Relaxed surfaces of Hf6Zr3N (R-3m)

Miller indices refer to the conventional cell with roughly a = 9.7 Å, c = 15.3 Å. A slab's termination, or an adsorbate's site, needn't be the most stable one. Unless it was free, the lattice is the bulk crystal's, which may come from another functional.

A (10-11) slab (24 Hf, 4 N and 12 Zr atoms), relaxed in r2SCAN+rVV10 with the first 14 atoms held:
40
Lattice="7.5593 0 0 -1.3874 7.4309 0 0 0 27.6761" pbc="T T F"
Zr 5.661 1.577 12.431
Hf 0.193 4.062 12.437
Hf 2.214 6.496 12.437
N 2.392 4.292 12.633
Hf 2.57 2.088 12.829
Hf 4.592 4.521 12.829
Zr -0.876 7.006 12.835
Hf 2.214 4.44 14.841
Hf 0.134 1.949 14.9
Hf 4.281 6.942 14.9
Hf 4.65 2.416 15.299
Zr -0.876 4.912 15.284
Zr 1.182 7.391 15.284
N 6.172 1.152 16.304
Hf 1.508 0.773 7.627
Hf 3.579 3.306 7.641
Hf 5.689 5.806 7.627
Hf 6.063 1.243 7.978
Zr 0.58 3.748 8.021
Zr 2.594 6.173 8.021
N -1.383 7.427 8.98
Zr 3.581 1.217 9.932
Zr 5.633 3.687 9.932
Hf 0.136 6.166 9.982
Hf 0.494 1.658 10.359
Hf 2.575 4.14 10.437
Hf 4.632 6.641 10.359
Zr 2.234 2.345 17.338
Zr 4.277 4.805 17.338
Hf -1.256 7.321 17.311
Hf 1.172 5.305 17.719
Hf 4.67 0.348 17.753
Hf 6.687 2.776 17.753
Hf 2.149 0.192 19.679
Zr 4.215 2.778 19.724
Hf 6.378 5.283 19.679
Zr 6.689 0.723 20.123
Hf 1.159 3.275 20.069
N 0.995 5.452 20.075
Hf 3.165 5.69 20.069

A (01-12) slab (24 Hf, 4 N and 12 Zr atoms), relaxed in r2SCAN+rVV10:
40
Lattice="7.5593 0 0 0 9.6597 0 0 0 25.0357" pbc="T T F"
Hf 7.263 0 7.655
Zr 7.247 3.273 7.673
Zr 7.247 6.387 7.673
Zr 3.935 0 8.093
Hf 4.049 3.272 8.228
Hf 4.049 6.388 8.228
Hf 1.585 1.596 9.399
Hf 1.585 8.064 9.399
Hf 1.605 4.83 9.471
N 0.034 0 9.721
N 3.847 4.83 9.689
Hf 6.018 1.58 9.899
Hf 6.018 8.08 9.899
Hf 6.047 4.83 10.026
Zr 3.633 0 11.252
Hf 3.628 3.251 11.263
Hf 3.628 6.409 11.263
Hf 0.465 0 11.832
Zr 0.524 3.207 11.932
Zr 0.524 6.453 11.932
Zr 5.647 1.623 13.104
Zr 5.647 8.037 13.104
Hf 5.707 4.83 13.204
Hf 2.544 1.579 13.772
Zr 2.539 4.83 13.784
Hf 2.544 8.081 13.772
Hf 0.125 0 15.009
Hf 0.154 3.25 15.137
Hf 0.154 6.41 15.137
N 2.325 0 15.347
N 6.138 4.83 15.315
Hf 4.566 0 15.565
Hf 4.587 3.234 15.636
Hf 4.587 6.426 15.636
Hf 2.123 1.558 16.808
Hf 2.123 8.102 16.808
Zr 2.237 4.83 16.943
Zr 6.484 1.557 17.363
Hf 6.468 4.83 17.381
Zr 6.484 8.103 17.363

A (01-11) slab (60 Hf, 10 N and 30 Zr atoms), relaxed in r2SCAN+rVV10 with the first 40 atoms held:
100
Lattice="9.6597 0 0 -4.8298 17.4453 0 0 0 26.2515" pbc="T T F"
Hf 4.83 3.364 10.93
Hf 4.83 15.027 10.944
Zr 1.611 3.367 10.965
Zr 8.049 3.367 10.965
Zr 0 9.182 10.967
Hf 3.248 9.188 10.987
Hf 6.411 9.188 10.987
Hf -1.585 14.973 10.969
Hf 1.585 14.973 10.969
N 0 13.434 11.17
Hf 1.582 0.234 11.353
Zr 4.83 0.241 11.374
Hf 8.078 0.234 11.353
Hf 0 6.059 11.411
Zr 3.219 6.055 11.376
Zr 6.441 6.055 11.376
Hf 4.83 11.841 11.397
Hf -1.585 11.895 11.372
Hf 1.585 11.895 11.372
N 4.83 9.858 12.394
Zr 0 2.029 13.414
Hf 3.248 2.036 13.434
Hf 6.411 2.036 13.434
Hf -1.585 7.82 13.416
Hf 1.585 7.82 13.416
Hf 4.83 7.874 13.391
Zr -3.219 13.66 13.412
Hf 0 13.657 13.377
Zr 3.219 13.66 13.412
N 0 6.282 13.617
Hf 1.585 4.743 13.819
Hf 4.83 4.689 13.844
Hf 8.075 4.743 13.819
Zr 0 10.534 13.821
Hf 3.248 10.527 13.8
Hf 6.411 10.527 13.8
Zr -1.611 16.348 13.823
Zr 1.611 16.348 13.823
Hf 4.83 16.352 13.857
N 4.83 2.705 14.841
N 0 6.48 8.198
Hf 0 4.531 8.475
N 4.83 3.125 8.581
Hf 3.254 4.609 8.632
Hf 6.405 4.609 8.632
Zr -1.628 10.542 8.641
Zr 1.628 10.542 8.641
Hf 4.83 10.495 8.643
Hf -3.254 16.311 8.631
Zr 0 16.341 8.56
Hf 3.254 16.311 8.631
Hf 0 1.435 8.966
Hf 3.293 1.548 8.996
Hf 6.366 1.548 8.996
Zr 4.83 7.31 9.008
Hf -1.65 7.368 8.98
Hf 1.65 7.368 8.98
Zr -3.236 13.152 9.005
Hf 0 13.177 9.016
Zr 3.236 13.152 9.005
N 4.83 16.969 9.976
Hf 4.83 0.724 15.833
Hf 0 6.521 15.823
Hf 1.608 0.652 15.873
Hf 8.052 0.652 15.873
Zr 3.212 6.521 15.864
Zr 6.448 6.521 15.864
Hf -1.578 12.322 15.87
Hf 1.578 12.322 15.87
Zr 4.83 12.313 15.874
N 4.83 16.573 16.058
Zr 0 3.31 16.302
Hf 3.251 3.346 16.269
Hf 6.409 3.346 16.269
Zr -1.622 9.19 16.329
Zr 1.622 9.19 16.329
Hf 4.83 9.227 16.294
Hf -3.258 15.004 16.313
Hf 0 14.994 16.264
Hf 3.258 15.004 16.313
N 0 13.017 17.257
Zr 4.83 5.234 18.213
Hf 1.577 5.273 18.173
Hf 8.083 5.273 18.173
Zr -1.595 16.847 18.233
Zr 1.595 16.847 18.233
Hf 4.83 16.858 18.219
Hf 3.304 11.002 18.26
Hf 6.355 11.002 18.26
Hf 0 11.07 18.277
Zr 1.637 2.047 18.622
Hf 4.83 2.049 18.598
Zr 8.022 2.047 18.622
Hf 0 7.823 18.608
Hf 3.253 7.913 18.625
Hf 6.407 7.913 18.625
Hf -1.562 13.676 18.601
Hf 1.562 13.676 18.601
N 4.83 9.426 18.66
Zr 4.83 13.664 18.697

A (11-20) slab (36 Hf, 6 N and 18 Zr atoms), relaxed in r2SCAN+rVV10:
60
Lattice="7.5593 0 0 2.7749 11.2943 0 0 0 27.8815" pbc="T T F"
Hf 1.649 0.195 7.625
Zr 1.769 3.574 7.619
Hf 5.105 4.002 7.646
Hf 5.229 7.292 7.646
Zr 8.565 7.72 7.619
Hf 8.685 11.099 7.625
N 0 0 8.989
N 5.167 5.647 9.023
Zr 3.974 1.57 9.145
Hf 7.063 2.196 9.136
Hf 3.272 9.099 9.136
Zr 6.36 9.724 9.145
Hf 7.397 5.347 9.167
Hf 2.938 5.947 9.167
Hf 1.512 0.303 10.68
Zr 1.877 3.465 10.743
Hf 4.993 4.11 10.7
Hf 5.341 7.185 10.7
Zr 8.457 7.829 10.743
Hf 8.822 10.991 10.68
Zr 7.047 2.184 12.307
Zr 3.287 9.11 12.307
Hf 3.956 1.545 12.355
Hf 7.424 5.336 12.353
Hf 2.91 5.959 12.353
Hf 6.378 9.75 12.355
N 3.78 0 13.941
Hf 1.58 0.292 13.941
Hf 1.886 3.49 13.941
Zr 5.002 4.07 13.941
N 1.387 5.647 13.941
Zr 5.332 7.225 13.941
Hf 8.449 7.804 13.941
Hf 8.754 11.002 13.941
Hf 3.956 1.545 15.527
Hf 7.424 5.336 15.528
Hf 2.91 5.959 15.528
Hf 6.378 9.75 15.527
Zr 7.047 2.184 15.575
Zr 3.287 9.11 15.575
Zr 1.877 3.465 17.138
Zr 8.457 7.829 17.138
Hf 1.512 0.303 17.201
Hf 4.993 4.11 17.182
Hf 5.341 7.185 17.182
Hf 8.822 10.991 17.201
Zr 3.974 1.57 18.736
Hf 7.063 2.196 18.745
Hf 7.397 5.347 18.714
Hf 2.938 5.947 18.714
Hf 3.272 9.099 18.745
Zr 6.36 9.724 18.736
N 0 0 18.892
N 5.167 5.647 18.858
Hf 5.105 4.002 20.235
Hf 5.229 7.292 20.235
Hf 1.649 0.195 20.256
Zr 1.769 3.574 20.262
Zr 8.565 7.72 20.262
Hf 8.685 11.099 20.256

A (12-35) slab (60 Hf, 10 N and 30 Zr atoms), relaxed in r2SCAN+rVV10 with the first 53 atoms held:
100
Lattice="7.5593 0 0 -1.3874 24.8007 0 0 0 28.7712" pbc="T T F"
Zr 0.511 3.634 11.773
Hf 2.57 11.879 11.802
Hf 4.592 20.166 11.763
Zr 3.602 0.357 11.898
Zr 5.661 8.624 11.899
Hf 0.134 16.868 11.909
Hf 0.504 0.492 12.473
Hf 2.57 8.799 12.522
Hf 4.65 17.008 12.508
Hf 0.134 13.782 12.631
N 6.172 15.395 12.569
Hf 2.214 21.99 12.616
Hf 5.668 5.497 12.665
Zr 2.57 5.631 13.24
Hf 4.65 13.922 13.229
Zr -0.876 22.166 13.239
Hf 2.214 18.91 13.336
Zr 5.661 2.355 13.365
Hf 0.193 10.623 13.375
N 2.392 10.692 13.669
Hf 2.57 2.474 14.001
Hf 4.592 10.76 13.963
Zr -0.876 19.029 13.973
Hf 0.134 7.462 14.108
Zr 2.215 15.752 14.097
Zr 4.273 24.018 14.099
Hf 4.65 7.602 14.707
Hf -0.884 15.887 14.673
Hf 1.183 24.194 14.722
Hf 0.134 4.376 14.83
N 6.172 5.989 14.769
Hf 2.214 12.584 14.816
Hf 4.281 20.892 14.865
Hf 4.65 4.516 15.429
Zr 6.683 12.76 15.439
Zr 1.182 21.026 15.44
Hf 2.214 9.504 15.536
Hf 0.193 1.217 15.575
Zr 4.273 17.75 15.564
N 2.392 1.286 15.868
Hf 4.592 1.355 16.162
Zr 6.683 9.623 16.172
Hf 1.183 17.868 16.201
Zr 2.215 6.346 16.297
Zr 4.273 14.612 16.298
Hf -1.254 22.857 16.308
Hf 6.675 6.481 16.872
Hf 1.183 14.788 16.921
Hf 3.263 22.997 16.907
Hf 2.214 3.178 17.015
Hf 6.306 19.771 17.03
N 4.784 21.384 16.968
Hf 4.281 11.486 17.064
Zr 7.192 2.661 7.714
Hf 4.087 2.824 8.314
Hf 5.83 24.413 8.395
Zr 2.585 24.433 8.85
Hf 1.629 4.551 9.119
Zr 5.814 21.164 9.125
N 3.819 4.769 9.215
Hf 5.998 4.668 9.632
Hf 1.596 1.505 9.696
Hf 2.63 21.28 9.663
Zr 5.796 18.105 9.854
Hf 6.024 1.595 10.321
N 0.037 0.012 10.423
Hf 2.643 18.2 10.415
Hf 0.173 23.177 10.418
Hf 3.669 6.521 10.477
Hf 5.761 14.922 10.582
Zr 2.522 15.01 11.046
Hf 4.635 23.305 10.951
Zr 0.565 6.695 11.059
Hf 3.627 3.502 11.204
Hf 0.177 20.041 11.217
Zr 5.768 11.788 11.292
N 2.408 20.083 11.436
Zr 6.579 3.294 17.512
Hf 2.139 0.08 17.647
Zr 1.201 11.562 17.645
Hf 3.229 19.911 17.637
Zr 4.199 8.366 17.727
Hf 6.304 16.622 17.761
N 0.953 16.692 18.087
Zr 6.562 0.212 18.21
Hf 1.183 8.498 18.257
Hf 3.192 16.74 18.338
Hf 6.306 13.481 18.509
Zr 0.875 21.754 18.507
Hf 5.182 21.841 18.954
N 4.769 12.003 19.106
Hf 3.195 13.613 19.105
Hf 0.721 18.571 19.116
Hf 6.311 10.453 19.229
Hf 3.233 10.577 19.712
Zr 5.141 18.691 19.687
Hf 0.709 15.514 19.867
Zr 5.133 15.591 20.414
Zr 0.774 12.407 20.583
Hf 5.168 12.516 21.101

A (21-34) slab (60 Hf, 10 N and 30 Zr atoms), relaxed in r2SCAN+rVV10 with the first 54 atoms held:
100
Lattice="7.5593 0 0 -2.7749 22.3785 0 0 0 30.1342" pbc="T T F"
N 1.005 1.531 11.803
N 3.397 12.72 11.803
Hf 3.204 1.683 12.063
Hf -0.204 9.135 12.106
Zr 3.908 16.606 12.072
Hf 0.827 3.677 12.34
Hf 4.918 11.197 12.337
Hf 1.506 18.649 12.375
Zr 5.296 4.029 12.884
Hf 1.876 11.507 12.868
Zr -1.593 18.947 12.885
Zr 2.886 6.052 13.159
Zr -0.56 13.512 13.157
Hf 3.531 20.952 13.175
Hf -0.204 6.404 13.702
Hf 3.901 13.81 13.667
Hf 0.488 21.263 13.706
Hf 0.827 0.946 13.937
Hf 4.977 8.398 13.98
Zr 1.498 15.853 13.97
N -0.383 8.55 14.24
N 2.01 19.74 14.24
Zr 5.296 1.247 14.51
Hf 1.817 8.703 14.501
Hf -1.592 16.154 14.544
Hf 2.893 3.29 14.813
Hf -0.561 10.697 14.778
Hf 3.531 18.216 14.775
Zr -0.205 3.589 15.323
Zr 3.908 11.048 15.321
Hf 0.488 18.527 15.305
Hf 4.918 5.594 15.613
Zr 1.498 13.072 15.596
Zr -1.948 20.532 15.595
Hf 1.876 5.904 16.143
Hf -1.592 13.424 16.14
Hf 2.513 20.83 16.105
Zr 2.886 0.494 16.408
Hf -0.561 7.966 16.374
Hf 3.59 15.418 16.417
N 3.397 4.381 16.678
N -1.77 15.57 16.678
Zr 3.908 8.267 16.947
Hf 0.429 15.722 16.938
Hf 7.355 0.795 16.981
Hf 4.918 2.857 17.212
Hf -1.948 17.716 17.215
Hf 1.506 10.31 17.25
Hf 1.876 3.168 17.743
Zr 5.967 10.608 17.76
Zr 2.521 18.068 17.759
Zr -0.56 5.173 18.033
Zr 0.111 20.091 18.034
Hf 3.531 12.613 18.05
Hf 4.4 4.617 7.683
Zr 1.217 4.88 8.149
Hf 6.312 6.879 8.439
Hf 3.239 7.126 8.838
Zr 4.416 1.881 9.244
Hf 0.819 9.281 9.191
N 4.786 5.701 9.451
Hf 1.263 2.123 9.738
Zr 5.375 9.572 9.715
Hf 6.355 4.17 9.925
Hf 2.907 11.646 9.999
Hf 3.245 4.454 10.437
Zr -0.193 11.837 10.504
Zr 0.815 6.567 10.703
Hf 4.909 13.921 10.809
Zr 1.618 21.507 10.827
Hf 5.24 6.813 11.259
Hf 1.888 14.23 11.3
Hf -1.549 21.817 11.304
Zr 2.855 8.879 11.469
Hf 6.336 1.4 11.574
Hf -0.602 16.297 11.649
Hf 4.553 20.491 18.501
Hf 3.902 5.418 18.574
Hf 0.449 12.938 18.586
Hf 5.548 14.949 18.749
Hf 4.994 0.13 18.796
Zr 1.512 7.494 18.811
N 1.978 11.365 19.06
N 7.173 0.167 19.232
Hf 1.789 0.4 19.28
Hf 5.929 7.787 19.338
Zr 2.372 15.216 19.266
Hf 6.932 2.362 19.552
Hf 3.546 9.879 19.629
Zr 3.886 2.707 20.127
Hf 0.409 10.165 20.189
Zr 1.398 4.75 20.399
Zr 5.595 12.216 20.441
Hf 5.91 5.123 20.932
Hf 2.361 12.366 20.862
Hf 3.579 7.155 21.197
N 5.755 7.178 21.616
Hf 0.385 7.417 21.617
Hf 5.49 9.306 21.896
Zr 2.374 9.626 22.425

A (02-21) slab (36 Hf, 6 N and 18 Zr atoms), relaxed in r2SCAN+rVV10 with the first 20 atoms held:
60
Lattice="9.6597 0 0 -4.8298 10.5799 0 0 0 26.5525" pbc="T T F"
N 4.83 4.188 11.535
Hf 0 2.69 12.123
Hf 3.245 2.737 12.087
Hf 6.415 2.737 12.087
Hf 1.582 0.015 12.339
Zr 4.83 0.003 12.32
Hf 8.078 0.015 12.339
Zr -3.219 7.636 13.441
Zr 3.219 7.636 13.441
Hf 0 7.648 13.474
N 0 0.991 13.552
Hf 4.83 4.915 13.63
Zr -1.611 4.926 13.663
Zr 1.611 4.926 13.663
Hf 1.582 1.968 14.766
Zr 4.83 1.979 14.785
Hf 8.078 1.968 14.766
Hf -1.585 9.826 15.018
Hf 1.585 9.826 15.018
Hf 4.83 9.872 14.981
Hf -3.159 8.929 8.14
Hf 3.159 8.929 8.14
N 4.83 10.051 8.102
Hf 0 9.003 8.175
Hf -1.526 6.384 8.359
Hf 1.526 6.384 8.359
Zr 4.83 6.356 8.366
Hf 4.83 3.413 9.483
Zr 1.603 3.497 9.466
Zr 8.057 3.497 9.466
Hf 0 0.855 9.581
N 0 7.339 9.58
Zr 3.202 0.678 9.742
Zr 6.458 0.678 9.742
Zr 4.83 8.411 10.687
Hf -1.582 8.34 10.757
Hf 1.582 8.34 10.757
Hf 3.282 5.658 10.928
Hf 6.378 5.658 10.928
Hf 0 5.655 10.987
N 0 8.378 15.583
Hf 4.83 6.911 16.137
Hf -1.57 6.914 16.185
Hf 1.57 6.914 16.185
Zr 0 4.201 16.339
Hf 3.252 4.202 16.326
Hf 6.408 4.202 16.326
Hf 0 1.305 17.385
Zr 3.202 1.297 17.391
Zr 6.457 1.297 17.391
N 4.83 5.201 17.522
Hf 0 9.116 17.634
Zr -3.243 9.117 17.654
Zr 3.243 9.117 17.654
Hf 3.257 6.124 18.698
Hf 6.402 6.124 18.698
Hf -1.547 3.583 18.891
Hf 1.547 3.583 18.891
Hf 4.83 3.56 18.929
Zr 0 6.133 18.87

A (10-11) slab (48 Hf, 8 N and 24 Zr atoms), relaxed in r2SCAN+rVV10:
80
Lattice="7.5593 0 0 2.7749 14.8617 0 0 0 29.6819" pbc="T T F"
Zr 4.01 1.21 8.569
Zr 1.865 3.813 8.6
Hf 7.404 6.154 8.632
Zr 5.394 8.576 8.645
Zr 3.287 11.089 8.601
Hf 8.829 13.629 8.677
Hf 6.858 1.901 8.869
Hf 4.495 13.798 8.866
Hf 4.883 4.224 9.05
Hf 2.877 6.622 9.026
Hf 8.401 9.027 9.027
Hf 6.407 11.426 9.044
N 0.083 0.067 9.301
Zr 1.925 1.614 10.78
Hf 6.764 13.91 10.927
Hf 7.348 4.084 10.965
Hf 5.35 6.521 11.006
Zr 3.337 9.043 10.966
Hf 8.788 11.514 10.961
N 5.124 4.307 11.21
N 6.576 11.689 11.205
Zr 8.465 7.017 11.335
Hf 4.967 2.095 11.353
Hf 2.926 4.542 11.399
Hf 6.42 9.487 11.409
Hf 4.376 11.945 11.358
Zr 9.84 14.465 11.37
Hf 7.404 1.953 13.402
Hf 5.342 4.44 13.379
Hf 6.744 11.876 13.376
Hf 4.657 14.369 13.404
Hf 3.275 6.94 13.473
Hf 8.829 9.365 13.474
Hf 2.891 2.404 13.777
Zr 8.426 4.945 13.836
Zr 9.822 12.321 13.835
Zr 7.759 14.821 13.819
Zr 6.391 7.378 13.853
Hf 4.295 9.842 13.865
N 1.375 1.162 14.789
N 2.787 8.573 14.893
Zr 5.331 2.358 15.829
Zr 3.296 4.79 15.846
Zr 4.674 12.276 15.847
Hf 10.201 14.756 15.817
Hf 8.831 7.332 15.905
Zr 6.737 9.776 15.863
Hf 2.893 0.37 16.208
Hf 0.887 2.796 16.209
Hf 6.38 5.295 16.303
Hf 4.318 7.783 16.28
Hf 2.28 10.228 16.278
Hf 7.753 12.721 16.306
Hf 5.302 0.249 18.273
Zr 3.256 2.719 18.347
Hf 1.236 5.193 18.283
Hf 6.754 7.641 18.329
Zr 4.656 10.132 18.312
Hf 2.561 12.652 18.324
N 6.598 5.429 18.472
N 7.921 12.908 18.477
Zr 0.825 0.692 18.716
Hf 6.372 3.215 18.675
Hf 4.373 5.651 18.716
Hf 5.708 13.084 18.721
Hf 7.732 10.687 18.755
Zr 2.238 8.122 18.902
N 4.08 9.668 20.381
Hf 6.839 5.512 20.632
Hf 8.09 13.172 20.638
Hf 3.321 0.709 20.655
Hf 1.286 3.113 20.656
Hf 4.864 7.834 20.813
Hf 2.442 10.799 20.816
Zr 6.328 1.16 21.037
Hf 4.317 3.582 21.049
Hf 5.667 10.968 21.005
Zr 2.298 5.923 21.082
Zr 7.711 8.525 21.113
Zr 3.651 13.508 21.081

A (0001) slab (36 Hf, 6 N and 18 Zr atoms), relaxed in r2SCAN+rVV10 with the first 20 atoms held:
60
Lattice="9.6597 0 0 -4.8298 8.3655 0 0 0 29.0549" pbc="T T F"
Hf 1.585 0.915 12.603
Hf 8.075 0.915 12.603
Hf 4.83 0.962 12.639
Zr 0 3.717 12.623
Hf 3.248 3.702 12.639
Hf 6.411 3.702 12.639
Zr -1.611 6.507 12.623
Zr 1.611 6.507 12.623
Hf 4.83 6.536 12.603
N 4.83 2.789 13.901
Zr 0 1.86 15.178
Hf 3.248 1.875 15.163
Hf 6.411 1.875 15.163
Hf 4.83 4.615 15.163
Hf -1.585 4.662 15.198
Hf 1.585 4.662 15.198
Zr -3.219 7.435 15.178
Hf 0 7.407 15.198
Zr 3.219 7.435 15.178
N 0 5.577 16.452
Zr 1.599 0.923 7.563
Hf 4.83 0.923 7.639
Zr 8.061 0.923 7.563
Hf 3.214 3.721 7.639
Hf 6.445 3.721 7.639
Hf 0 3.777 7.584
Hf -1.558 6.477 7.584
Hf 1.558 6.477 7.584
Zr 4.83 6.52 7.563
N 0 5.577 8.823
Hf 0 1.815 10.024
Zr 3.204 1.85 10.014
Zr 6.456 1.85 10.014
Hf -1.579 4.665 10.04
Hf 1.579 4.665 10.04
Zr 4.83 4.666 10.014
Hf 0 7.4 10.04
Hf -3.258 7.458 10.024
Hf 3.258 7.458 10.024
N 0 0 11.331
Hf 1.581 0.913 17.754
Zr 4.83 0.916 17.786
Hf 8.078 0.913 17.754
Zr 3.208 3.725 17.786
Zr 6.451 3.725 17.786
Hf 0 3.761 17.756
Hf -1.573 6.485 17.756
Hf 1.573 6.485 17.756
Hf 4.83 6.54 17.754
N 0 0 18.99
Hf 0 1.819 20.207
Zr -1.562 4.675 20.235
Zr 1.562 4.675 20.235
Zr 0 7.381 20.235
Hf -3.254 7.456 20.207
Hf 3.254 7.456 20.207
Hf 3.24 1.871 20.305
Hf 6.42 1.871 20.305
Hf 4.83 4.624 20.305
N 4.83 2.789 21.16

A (11-23) slab (36 Hf, 6 N and 18 Zr atoms), relaxed in r2SCAN+rVV10 with the first 27 atoms held:
60
Lattice="7.5593 0 0 -1.3874 15.5511 0 0 0 27.2417" pbc="T T F"
N -0.383 15.152 11.267
Hf 5.288 4.886 11.526
Hf 1.817 15.262 11.548
Zr -0.205 10.082 11.558
Hf 0.827 1.637 12.134
Zr 2.886 6.856 12.145
Hf 4.918 12.017 12.159
Zr 5.296 1.899 12.726
Hf 1.876 12.24 12.731
Hf -0.204 7.064 12.758
N 3.397 10.652 13.021
Zr 2.886 3.854 13.315
Hf 4.918 9.064 13.31
Hf -0.561 14.241 13.283
Hf -0.204 4.116 13.907
Hf 1.876 9.287 13.882
Zr 3.908 14.448 13.896
Hf 2.893 0.867 14.516
Hf 4.977 6.042 14.493
Zr -0.56 11.222 14.483
N -0.383 6.152 14.774
Hf 3.901 11.437 15.033
Zr 7.354 1.082 15.066
Hf 1.817 6.262 15.056
Hf -0.561 8.188 15.642
Hf 4.918 3.017 15.666
Zr 1.498 13.407 15.653
Hf 4.399 3.306 7.671
Zr 1.227 3.48 8.167
Zr 4.415 0.349 8.787
Hf 6.334 5.421 8.779
Hf 3.25 5.601 9.234
Hf 1.268 0.52 9.32
N 4.795 4.089 9.577
Hf 6.365 2.498 9.801
Hf 0.834 7.682 9.932
Zr 3.013 12.936 9.928
Hf 3.255 2.705 10.375
Zr 5.365 7.887 10.433
Hf -0.156 13.168 10.451
Zr 0.812 4.729 10.961
Hf 4.949 15.067 11.02
Hf 2.905 9.902 11.06
Zr 3.923 8.416 16.147
Hf 1.836 3.256 16.249
Hf 5.942 13.611 16.195
N 3.364 1.629 16.47
Hf 6.931 5.21 16.723
Hf 4.936 0.074 16.796
Zr 1.45 10.468 16.786
Zr 3.764 5.405 17.272
Hf 5.896 10.725 17.339
Hf 1.802 0.264 17.407
Hf 3.574 12.689 17.921
Zr 6.982 2.241 17.964
N 5.754 12.641 18.342
Hf 3.753 2.337 18.405
Hf 0.382 12.875 18.406
Hf 5.485 14.701 18.955
Zr 2.382 14.948 19.528

A (20-25) slab (60 Hf, 10 N and 30 Zr atoms), relaxed in r2SCAN+rVV10 with the first 34 atoms held:
100
Lattice="9.6597 0 0 -4.8298 17.2787 0 0 0 26.6702" pbc="T T F"
Zr 1.611 4.544 11.619
Hf 4.83 4.509 11.619
Zr 8.049 4.544 11.619
N 4.83 2.292 11.689
Zr 1.611 0.04 11.758
Zr 8.049 0.04 11.758
Hf 4.83 0.075 11.758
Hf -1.582 12.081 12.445
Hf 1.582 12.081 12.445
Zr 4.83 12.06 12.441
Hf -1.585 7.554 12.607
Hf 1.585 7.554 12.607
Hf 4.83 7.571 12.55
N 0 13.563 12.924
Hf 3.245 2.294 13.241
Hf 6.415 2.294 13.241
Hf 0 2.277 13.297
Hf -1.582 15.046 13.403
Hf 1.582 15.046 13.403
Zr 4.83 15.067 13.406
Hf 0 9.773 14.09
Zr 3.219 9.808 14.089
Zr 6.441 9.808 14.089
Hf 0 5.339 14.228
Zr 3.219 5.304 14.229
Zr 6.441 5.304 14.229
N 0 7.556 14.159
Zr 4.83 0.045 14.912
Hf 1.582 0.067 14.915
Hf 8.078 0.067 14.915
Hf 0 12.835 15.021
Hf -3.245 12.818 15.078
Hf 3.245 12.818 15.078
N 0 1.549 15.394
Zr 4.83 1.348 7.619
Hf 1.517 1.427 7.698
Hf 8.143 1.427 7.698
Hf -3.262 14.338 7.746
Hf 3.262 14.338 7.746
Hf 0 14.372 7.776
N 0 3.038 7.883
Hf 1.556 4.439 8.479
Hf 8.104 4.439 8.479
Zr 4.83 4.494 8.472
Hf 4.83 8.82 8.483
Hf -1.584 8.854 8.51
Hf 1.584 8.854 8.51
Zr -1.598 12.088 9.227
Zr 1.598 12.088 9.227
Hf 4.83 12.066 9.2
N 4.83 14.31 9.2
Zr -1.6 16.526 9.169
Zr 1.6 16.526 9.169
Hf 4.83 16.543 9.22
Zr 0 6.731 9.981
Hf 3.242 6.755 9.998
Hf 6.418 6.755 9.998
Hf 0 2.291 10.133
Hf 3.278 2.327 10.07
Hf 6.382 2.327 10.07
N 4.83 8.24 10.502
Hf -3.252 14.223 10.742
Hf 3.252 14.223 10.742
Hf 0 14.211 10.818
Zr 0 9.807 10.891
Hf 3.255 9.771 10.854
Hf 6.404 9.771 10.854
Hf 4.83 7.565 15.741
Hf -1.566 7.57 15.77
Hf 1.566 7.57 15.77
Hf 1.568 3.097 15.896
Hf 8.092 3.097 15.896
Zr 4.83 3.159 15.921
N 4.83 12.86 16.642
Zr -1.575 15.005 16.644
Zr 1.575 15.005 16.644
Hf 4.83 15.093 16.564
Zr -1.581 10.609 16.657
Zr 1.581 10.609 16.657
Hf 4.83 10.594 16.658
Zr 0 5.317 17.418
Hf 3.178 0.777 17.538
Hf 6.482 0.777 17.538
Hf 0 0.866 17.51
Hf 3.273 5.349 17.451
Hf 6.387 5.349 17.451
N 4.83 6.833 17.978
Hf 3.306 8.406 18.142
Hf 6.354 8.406 18.142
Hf -3.286 12.86 18.135
Hf 3.286 12.86 18.135
Zr 0 8.51 18.23
Hf 0 12.754 18.158
Hf 4.83 2.831 18.947
Zr 1.651 3.047 18.9
Zr 8.009 3.047 18.9
N 4.83 0.718 18.954
Zr -3.291 15.893 19.02
Zr 3.291 15.893 19.02
Hf 0 15.961 19.117
